Relaxed surfaces of Hf6PtSb2 (P-62m)

Miller indices refer to the conventional cell with roughly a = 7.8 Å, c = 3.6 Å. A slab's termination, or an adsorbate's site, needn't be the most stable one. Unless it was free, the lattice is the bulk crystal's, which may come from another functional.

A (11-20) slab (18 Hf, 3 Pt and 6 Sb atoms), relaxed in r2SCAN with the first 9 atoms held:
27
Lattice="3.6482 0 0 0 13.4489 0 0 0 25.6941" pbc="T T F"
Hf 0 6.724 11.382
Hf 1.824 4.017 11.772
Hf 1.824 9.432 11.772
Hf 1.824 0 12.58
Sb 0 2.241 13.335
Pt 1.824 6.724 13.335
Sb 0 11.207 13.335
Hf 0 5.033 14.312
Hf 0 8.416 14.312
Hf 0 0 7.497
Hf 1.824 2.531 8.095
Hf 1.824 10.918 8.095
Hf 1.824 6.724 8.999
Pt 1.824 0 9.44
Sb 0 4.485 9.358
Sb 0 8.964 9.358
Hf 0 1.712 10.474
Hf 0 11.737 10.474
Hf 0 0 15.312
Hf 1.824 2.713 15.639
Hf 1.824 10.736 15.639
Hf 1.824 6.724 16.326
Sb 0 4.544 17.265
Sb 0 8.905 17.265
Pt 1.824 0 17.399
Hf 0 1.764 17.994
Hf 0 11.685 17.994

A (10-10) slab (12 Hf, 2 Pt and 4 Sb atoms), relaxed in r2SCAN:
18
Lattice="3.6482 0 0 0 7.7648 0 0 0 27.1402" pbc="T T F"
Hf 1.824 1.726 7.791
Sb 0 4.015 7.936
Hf 0 6.935 8.408
Hf 0 1.929 10.22
Pt 1.824 7.639 10.159
Hf 1.824 4.563 10.25
Hf 0 6.713 11.883
Sb 0 3.814 12.478
Hf 1.824 1.485 12.901
Hf 1.824 5.367 14.239
Sb 0 7.697 14.662
Hf 0 2.831 15.257
Hf 1.824 0.68 16.89
Hf 0 5.812 16.92
Pt 1.824 3.757 16.981
Hf 0 3.052 18.732
Sb 0 0.133 19.204
Hf 1.824 5.608 19.35

A (11-21) slab (24 Hf, 4 Pt and 8 Sb atoms), relaxed in r2SCAN with the first 18 atoms held:
36
Lattice="8.5791 0 0 -1.9625 8.3516 0 0 0 24.305" pbc="T T F"
Sb 5.065 2.784 10.159
Sb 1.551 5.568 10.159
Hf 3.606 0.191 10.417
Hf -0.639 3.554 10.417
Hf 6.812 0.492 10.827
Hf -1.079 6.744 10.827
Hf 4.426 5.586 10.97
Pt 0.776 0.979 11.488
Hf 2.435 3.074 11.48
Sb 6.617 4.742 12.817
Sb 3.103 7.526 12.817
Hf 5.157 2.149 13.076
Hf 0.912 5.512 13.076
Hf 2.435 0.35 13.486
Hf -0.216 2.451 13.486
Hf 5.977 7.545 13.629
Pt 2.327 2.937 14.146
Hf 3.986 5.032 14.138
Sb 3.561 0.745 7.364
Sb -0.09 3.637 7.364
Hf 6.425 1.605 7.985
Hf 0.093 6.622 7.985
Hf 5.944 4.877 8.274
Hf 3.388 6.902 8.274
Hf 2.921 3.687 8.395
Pt 5.933 7.488 8.658
Hf 0.986 1.244 8.827
Hf 6.616 4.017 15.572
Hf 2.397 7.359 15.572
Sb 6.556 1.105 15.811
Sb -0.424 6.635 15.811
Hf 0.856 1.081 16.052
Hf 3.857 2.134 16.065
Hf 1.195 4.243 16.065
Hf 5.346 6.748 16.553
Pt 3.769 4.758 16.692

A (21-30) slab (30 Hf, 5 Pt and 10 Sb atoms), relaxed in r2SCAN with the first 18 atoms held:
45
Lattice="3.6482 0 0 0 20.5436 0 0 0 28.4919" pbc="T T F"
Pt 1.824 7.337 12.089
Hf 1.824 0.591 12.617
Hf 1.824 17.038 12.583
Hf 0 9.182 12.728
Hf 0 14.305 12.712
Sb 0 2.935 12.936
Hf 0 5.861 13.367
Hf 1.824 11.719 13.607
Sb 0 19.076 13.783
Pt 1.824 14.674 14.63
Hf 1.824 3.831 15.125
Hf 1.824 7.928 15.159
Hf 0 1.098 15.254
Hf 0 16.519 15.269
Sb 0 10.272 15.477
Hf 0 13.198 15.909
Hf 1.824 19.056 16.148
Sb 0 5.87 16.325
Hf 0 20.528 7.533
Hf 1.824 2.456 7.782
Sb 0 4.55 8.732
Hf 1.824 17.926 8.779
Pt 1.824 20.522 9.442
Hf 0 1.876 10.207
Hf 0 7.11 10.16
Hf 1.824 9.664 10.233
Sb 0 16.144 10.297
Hf 1.824 13.882 10.366
Hf 0 19.07 10.9
Hf 1.824 4.361 11.097
Sb 0 11.757 11.166
Pt 1.824 1.362 17.182
Hf 1.824 11.188 17.645
Hf 1.824 15.293 17.578
Hf 0 3.295 17.788
Hf 0 8.454 17.833
Sb 0 17.622 18.07
Hf 0 0.043 18.586
Hf 1.824 5.847 18.679
Sb 0 13.302 18.892
Pt 1.824 8.872 19.876
Hf 1.824 2.191 20.011
Hf 0 10.716 20.132
Sb 0 4.428 20.615
Hf 0 7.275 20.811

A (20-21) slab (30 Hf, 5 Pt and 10 Sb atoms), relaxed in r2SCAN with the first 16 atoms held:
45
Lattice="7.7648 0 0 3.8824 9.9224 0 0 0 26.6068" pbc="T T F"
Hf 0.976 1.536 11.216
Hf 3.127 4.024 11.209
Pt 7.765 4.024 11.209
Hf 8.741 6.511 11.201
Sb 3.882 1.164 11.621
Hf 6.201 8.542 11.69
Hf 5.812 5.365 12.445
Hf 6.201 2.189 13.2
Sb 3.882 9.567 13.269
Hf 8.741 4.219 13.688
Hf 3.127 6.707 13.681
Pt 7.765 6.707 13.681
Hf 8.741 9.194 13.673
Sb 3.882 3.846 14.093
Hf 2.319 1.302 14.162
Hf 5.812 8.048 14.917
Hf 5.9 0.177 7.755
Sb 3.867 4.212 8.189
Hf 10.206 6.897 8.485
Pt 7.927 1.46 8.687
Hf 8.775 3.986 8.796
Sb 7.659 8.351 8.846
Hf 3.099 1.414 8.907
Hf 4.756 8.862 8.864
Hf 6.087 5.894 9.339
Hf 5.804 2.671 9.842
Hf 10.018 9.399 10.705
Sb 3.884 6.89 10.895
Sb 7.785 2.331 15.719
Hf 6.242 4.882 15.778
Pt 7.76 9.394 16.146
Hf 4.844 1.99 16.209
Hf 8.722 6.892 16.242
Hf 10.901 9.402 16.186
Sb 3.884 6.517 16.467
Hf 2.247 4.018 16.759
Hf 1.91 0.758 17.397
Hf 6.077 7.487 18.018
Hf 6.961 2.077 18.42
Hf 4.793 4.523 18.496
Hf 8.81 9.447 18.539
Pt 3.934 2.055 18.615
Sb 7.713 5.017 18.557
Hf 10.21 6.62 18.857
Sb 3.903 9.233 19.176

A (10-11) slab (24 Hf, 4 Pt and 8 Sb atoms), relaxed in r2SCAN with the first 14 atoms held:
36
Lattice="7.7648 0 0 3.8824 7.6503 0 0 0 27.5146" pbc="T T F"
Hf 0.976 0.253 11.513
Sb 7.765 7.42 11.776
Hf 3.127 2.61 12.31
Pt 7.765 2.61 12.31
Sb 3.882 5.45 12.844
Hf 8.741 4.966 13.107
Hf 6.201 0.229 13.601
Hf 5.812 3.479 13.913
Hf 6.201 6.729 14.225
Hf 8.741 1.993 14.72
Sb 3.882 1.509 14.982
Hf 3.127 4.349 15.517
Pt 7.765 4.349 15.517
Sb 3.882 7.189 16.051
Hf 5.802 0.241 7.871
Hf 6.225 3.238 8.139
Sb 7.763 5.689 8.278
Hf 4.893 6.3 8.541
Pt 7.944 1.024 8.989
Hf 3.158 0.896 9.261
Sb 3.738 3.755 9.392
Hf 8.714 3.344 9.974
Hf 10.068 6.207 10.39
Hf 5.796 1.767 10.711
Hf 6.172 5 10.955
Hf 8.711 6.708 16.408
Hf 6.155 1.949 16.885
Hf 5.767 5.134 17.066
Hf 2.316 0.734 17.429
Hf 8.732 3.593 17.846
Sb 3.769 3.22 18.508
Hf 3.099 6.096 18.537
Pt 7.741 5.898 18.775
Hf 4.883 0.582 19.286
Sb 7.782 1.204 19.451
Hf 6.347 3.72 19.635

A (21-31) slab (30 Hf, 5 Pt and 10 Sb atoms), relaxed in r2SCAN with the first 18 atoms held:
45
Lattice="8.5791 0 0 -0.4112 10.647 0 0 0 24.6153" pbc="T T F"
Hf 2.435 1.17 10.431
Pt 2.327 3.84 10.425
Sb 8.168 7.816 10.773
Hf 2.463 8.626 10.831
Hf 7.94 0.085 10.859
Hf 6.708 5.369 11.671
Hf 1.335 5.764 11.992
Hf 5.538 8.426 11.98
Sb 6.617 2.424 12.163
Hf 3.986 3.73 12.517
Pt 3.878 6.4 12.511
Hf 4.426 0.539 12.916
Hf 0.912 2.645 12.945
Sb 1.14 10.376 12.858
Hf 8.26 7.929 13.756
Hf 7.5 0.339 14.065
Hf 2.886 8.324 14.078
Sb 8.168 4.984 14.248
Hf 3.614 0.247 7.801
Hf 2.582 3.304 7.938
Sb 3.022 7.855 7.866
Hf 6.952 0.686 7.959
Pt 0.982 1.232 8.133
Hf 0.463 9.287 8.416
Sb 6.568 5.149 8.578
Hf 6.024 8.203 8.832
Hf 0.839 6.095 8.908
Hf 5.152 2.668 9.603
Hf 8.36 3.11 9.733
Hf 3.992 5.857 9.847
Sb 4.682 10.44 10.138
Hf 5.542 6.247 14.594
Pt 5.424 8.938 14.562
Hf 5.947 3.128 15.003
Sb 3.058 2.326 15.149
Hf 2.462 5.288 15.123
Hf 1.119 10.374 15.7
Hf 4.724 0.062 16.097
Hf 0.274 2.745 16.066
Pt 7.327 0.716 16.594
Sb 1.072 7.557 16.606
Hf 6.962 8.643 16.629
Hf 7.483 5.563 16.878
Hf 3.93 7.651 16.891
Sb 4.698 4.898 17.182
